Relaxed crystal structures

Y4Co4Ga (C2/m), relaxed in r2SCAN:
{"group": "C2/m", "cell": {"a": 10.228, "b": 4.234, "c": 8.598, "beta": 108.3}, "sites": [["Y", "4i", 0.112, 0, 0.3807], ["Y", "4i", 0.2319, 0, 0.8366], ["Co", "4i", 0.4211, 0, 0.3746], ["Co", "4i", 0.4689, 0, 0.131], ["Ga", "2a", 0, 0, 0]]}

FeCo5Ga2 (R-3m), relaxed in r2SCAN:
{"group": "R-3m", "cell": {"a": 4.022, "c": 19.697}, "sites": [["Fe", "3a", 0, 0, 0], ["Co", "3b", 0, 0, 0.5], ["Co", "6c", 0, 0, 0.1261], ["Co", "6c", 0, 0, 0.3763], ["Ga", "6c", 0, 0, 0.2516]]}
